Crystal record: LuInB2O6 (R-3)

LuInB2O6 was derived from LuGaB2O6 (R-3; itself a constructed crystal) by replacing Ga by In.

How was it computed?
Structure relaxed by r2SCAN in the program VASP. Also run on that structure: the hybrid HSE06 (VASP).

Computing times, on virtual CPUs of a shared Intel Xeon server
Method | k-points | One run
r2SCAN (VASP) | 7×7×7 | 4.8 min on 2 CPUs
mBJ (VASP) | 7×7×7 | 7.5 min on 1 CPU
OFR2 (VASP) | 7×7×7 | 2 min on 2 CPUs
HSE06 (VASP) | 4×4×4 | 8.9 min on 16 CPUs
HSEsol (VASP) | 4×4×4 | 9.5 min on 16 CPUs
HSE06+BSE (VASP) | 5×5×5 | 10 min on 16 CPUs
One run is the wall time to compute the 10-atom cell from scratch, at fixed geometry with those k-points, plus any analysis of its bands, orbitals and charges, which differs between methods. The time of a method with +BSE in its name includes its semilocal bands and screening, but not the run whose gap it borrows.

For the thermal conductivity, force constants were fitted to randomly displaced supercells, with k-meshes of their own, for the phonons' Boltzmann equation with three-phonon, four-phonon and isotope scattering. The crystal is perfect, ordered and at its 0 K volume, and conduction and scattering by electrons are left out. With r2SCAN or PBEsol, half of about 90 measured crystals came within a fifth and nine in ten within a factor of 2, not counting the softest and most anharmonic, for which no value is given. Where no program gave Born charges under r2SCAN, PBEsol's were used, which in eleven tests changed a value by up to 4%. A random alloy can conduct several times less than an ordered one, and tens of times less if its masses differ widely. A learned potential lacks long-range dipole forces, and is typically 10 to 25% from DFT.

What does the calculation predict?
Property | r2SCAN | HSE06
Band gap (eV) | 4.49 | 5.69
Formation energy (eV/atom) | −2.834 | n/a
Volume per atom (Å³) | 10.94 | n/a
Mean lattice thermal conductivity at 300 K (W/(m K)) | 10.8 | n/a

In r2SCAN the gap is indirect; the valence edge is mainly O p; the conduction edge is mainly In s and O s. The machine-learned potential PET-OMAD-S disagrees on the mean lattice thermal conductivity at 300 K, giving 6.0 W/(m K). Excitons were added by the Bethe-Salpeter equation (HSE06+BSE, in VASP), on PBEsol bands moved rigidly to the gap of HSE06. The equation's k-mesh and limited bands can put its refractive index 5% off, or 10% near the absorption edge. HSE06's gap is often 1 to 3 eV too narrow in a wide-gap crystal, and about 1 eV in a thin film, which puts the excitons too low by as much, and an index up to 15% too high. In HSE06+BSE, the mean refractive index at 589 nm is 1.92.

What is known of its stability?
At 0 K, r2SCAN finds no imaginary vibration at the zone centre.

Where are the atoms?
The crystal is trigonal, R-3 (No. 148, hexagonal axes), with a = 4.887 Å, c = 15.870 Å. Its sites are B 6c (0, 0, 0.2466); O 18f (0.0044, 0.2845, 0.2481); In 3b (0, 0, 1/2); Lu 3a (0, 0, 0).